Relaxed structures: Fr2NaTlCl6

One point defect at a time was put into Fr2NaTlCl6: Tl-on-Na antisite; Na-on-Tl antisite; Tl-on-Fr antisite. The perfect cell has 40 atoms. Its lattice was held, and the atoms relaxed.

Fr2NaTlCl6 (Fm-3m), relaxed in r2SCAN:
{"group": "Fm-3m", "cell": {"a": 10.757}, "sites": [["Cl", "24e", 0, 0, 0.2578], ["Fr", "8c", 0.25, 0.25, 0.25], ["Na", "4a", 0, 0, 0], ["Tl", "4b", 0, 0, 0.5]]}

Fr2NaTlCl6 (Fm-3m), relaxed in r2SCAN+D3(BJ):
{"group": "Fm-3m", "cell": {"a": 10.675}, "sites": [["Cl", "24e", 0, 0, 0.2567], ["Fr", "8c", 0.25, 0.25, 0.25], ["Na", "4a", 0, 0, 0], ["Tl", "4b", 0, 0, 0.5]]}

A neutral Tl-on-Na antisite in Fr2NaTlCl6 (Fm-3m), 40-atom cell, relaxed in r2SCAN:
{"group": "Pm-3m", "cell": {"a": 10.757}, "sites": [["Cl", "6e", 0, 0, 0.2644], ["Cl", "6f", 0.2579, 0.5, 0.5], ["Cl", "12h", 0, 0.2446, 0.5], ["Fr", "8g", 0.253, 0.253, 0.253], ["Na", "3c", 0, 0.5, 0.5], ["Tl", "1a", 0, 0, 0], ["Tl", "1b", 0.5, 0.5, 0.5], ["Tl", "3d", 0, 0, 0.5]]}

A neutral Tl-on-Na antisite in Fr2NaTlCl6 (Fm-3m), 40-atom cell, relaxed in PBEsol:
{"group": "Pm-3m", "cell": {"a": 10.67}, "sites": [["Cl", "6e", 0, 0, 0.2623], ["Cl", "6f", 0.2578, 0.5, 0.5], ["Cl", "12h", 0, 0.2449, 0.5], ["Fr", "8g", 0.2533, 0.2533, 0.2533], ["Na", "3c", 0, 0.5, 0.5], ["Tl", "1a", 0, 0, 0], ["Tl", "1b", 0.5, 0.5, 0.5], ["Tl", "3d", 0, 0, 0.5]]}

A neutral Tl-on-Na antisite in Fr2NaTlCl6 (Fm-3m), 40-atom cell, relaxed in r2SCAN+D3(BJ):
{"group": "Pm-3m", "cell": {"a": 10.675}, "sites": [["Cl", "6e", 0, 0, 0.2634], ["Cl", "6f", 0.2572, 0.5, 0.5], ["Cl", "12h", 0, 0.2458, 0.5], ["Fr", "8g", 0.253, 0.253, 0.253], ["Na", "3c", 0, 0.5, 0.5], ["Tl", "1a", 0, 0, 0], ["Tl", "1b", 0.5, 0.5, 0.5], ["Tl", "3d", 0, 0, 0.5]]}

A neutral Na-on-Tl antisite in Fr2NaTlCl6 (Fm-3m), 40-atom cell, spin-polarized, relaxed in r2SCAN (doubtful: the cell's symmetry or starting geometry may have kept it from a lower structure):
{"group": "Pm-3m", "cell": {"a": 10.757}, "sites": [["Cl", "6e", 0, 0, 0.2578], ["Cl", "6f", 0.2488, 0.5, 0.5], ["Cl", "12h", 0, 0.2414, 0.5], ["Fr", "8g", 0.2512, 0.2512, 0.2512], ["Na", "1a", 0, 0, 0], ["Na", "1b", 0.5, 0.5, 0.5], ["Na", "3c", 0, 0.5, 0.5], ["Tl", "3d", 0, 0, 0.5]]}

A neutral Na-on-Tl antisite in Fr2NaTlCl6 (Fm-3m), 40-atom cell, spin-polarized, relaxed in PBEsol (doubtful: the cell's symmetry or starting geometry may have kept it from a lower structure):
{"group": "Pm-3m", "cell": {"a": 10.67}, "sites": [["Cl", "6e", 0, 0, 0.2574], ["Cl", "6f", 0.2475, 0.5, 0.5], ["Cl", "12h", 0, 0.2415, 0.5], ["Fr", "8g", 0.2513, 0.2513, 0.2513], ["Na", "1a", 0, 0, 0], ["Na", "1b", 0.5, 0.5, 0.5], ["Na", "3c", 0, 0.5, 0.5], ["Tl", "3d", 0, 0, 0.5]]}

A neutral Na-on-Tl antisite in Fr2NaTlCl6 (Fm-3m), 40-atom cell, spin-polarized, relaxed in r2SCAN+D3(BJ) (doubtful: the cell's symmetry or starting geometry may have kept it from a lower structure):
{"group": "Pm-3m", "cell": {"a": 10.675}, "sites": [["Cl", "6e", 0, 0, 0.2567], ["Cl", "6f", 0.2486, 0.5, 0.5], ["Cl", "12h", 0, 0.2426, 0.5], ["Fr", "8g", 0.2515, 0.2515, 0.2515], ["Na", "1a", 0, 0, 0], ["Na", "1b", 0.5, 0.5, 0.5], ["Na", "3c", 0, 0.5, 0.5], ["Tl", "3d", 0, 0, 0.5]]}

A neutral Tl-on-Fr antisite in Fr2NaTlCl6 (Fm-3m), 40-atom cell, relaxed in r2SCAN:
{"group": "P-43m", "cell": {"a": 10.757}, "sites": [["Cl", "12i", 0.0091, 0.2509, 0.2509], ["Cl", "12i", 0.254, 0.254, 0.4935], ["Fr", "1a", 0, 0, 0], ["Fr", "3c", 0, 0.5, 0.5], ["Fr", "3d", 0, 0, 0.5], ["Na", "4e", 0.2495, 0.2495, 0.7505], ["Tl", "1b", 0.5, 0.5, 0.5], ["Tl", "4e", 0.2518, 0.2518, 0.2518]]}

A neutral Tl-on-Fr antisite in Fr2NaTlCl6 (Fm-3m), 40-atom cell, relaxed in PBEsol:
{"group": "P-43m", "cell": {"a": 10.67}, "sites": [["Cl", "12i", 0.0088, 0.2509, 0.2509], ["Cl", "12i", 0.2544, 0.2544, 0.494], ["Fr", "1a", 0, 0, 0], ["Fr", "3c", 0, 0.5, 0.5], ["Fr", "3d", 0, 0, 0.5], ["Na", "4e", 0.2495, 0.2495, 0.7505], ["Tl", "1b", 0.5, 0.5, 0.5], ["Tl", "4e", 0.2519, 0.2519, 0.2519]]}

A neutral Tl-on-Fr antisite in Fr2NaTlCl6 (Fm-3m), 40-atom cell, relaxed in r2SCAN+D3(BJ):
{"group": "P-43m", "cell": {"a": 10.675}, "sites": [["Cl", "12i", 0.0079, 0.2509, 0.2509], ["Cl", "12i", 0.2538, 0.2538, 0.4945], ["Fr", "1a", 0, 0, 0], ["Fr", "3c", 0, 0.5, 0.5], ["Fr", "3d", 0, 0, 0.5], ["Na", "4e", 0.2494, 0.2494, 0.7506], ["Tl", "1b", 0.5, 0.5, 0.5], ["Tl", "4e", 0.2517, 0.2517, 0.2517]]}
